Relaxed crystal structures

K2TiF6 (Fm-3m), relaxed in r2SCAN:
{"group": "Fm-3m", "cell": {"a": 8.246}, "sites": [["K", "8c", 0.25, 0.25, 0.25], ["Ti", "4a", 0, 0, 0], ["F", "24e", 0.2265, 0, 0]]}

K2SiF6 (P63mc), relaxed in r2SCAN:
{"group": "P6_3mc", "cell": {"a": 5.595, "c": 9.143}, "sites": [["K", "2b", "1/3", "2/3", 0.89], ["K", "2a", 0, 0, 0.6115], ["Si", "2b", "1/3", "2/3", 0.2721], ["F", "6c", 0.1887, 0.8113, 0.3762], ["F", "6c", 0.4757, 0.5243, 0.1635]]}

KBF4 (R3m), relaxed in r2SCAN:
{"group": "R3m", "cell": {"a": 5.464, "c": 9.729}, "sites": [["K", "3a", 0, 0, 0.416], ["B", "3a", 0, 0, -0.0006], ["F", "3a", 0, 0, 0.1435], ["F", "9b", 0.8598, 0.1402, 0.9536]]}

KBe2F5 (P31m), relaxed in r2SCAN:
{"group": "P31m", "cell": {"a": 4.775, "c": 5.005}, "sites": [["K", "1a", 0, 0, 0.53], ["Be", "2b", "1/3", "2/3", 0.0716], ["F", "2b", "1/3", "2/3", 0.3663], ["F", "3c", 0.3966, 0, -0.0468]]}

K2SiF6 (P-3m1), relaxed in r2SCAN:
{"group": "P-3m1", "cell": {"a": 5.495, "c": 4.571}, "sites": [["K", "2d", "1/3", "2/3", 0.6979], ["Si", "1a", 0, 0, 0], ["F", "6i", 0.147, 0.853, 0.2106]]}

KBF4 (P3121), relaxed in r2SCAN:
{"group": "P3_121", "cell": {"a": 4.962, "c": 12.874}, "sites": [["K", "3a", 0.4017, 0, "1/3"], ["B", "3b", 0.2773, 0, "5/6"], ["F", "6c", 0.0117, 0.444, 0.0774], ["F", "6c", 0.0197, 0.7533, 0.4975]]}
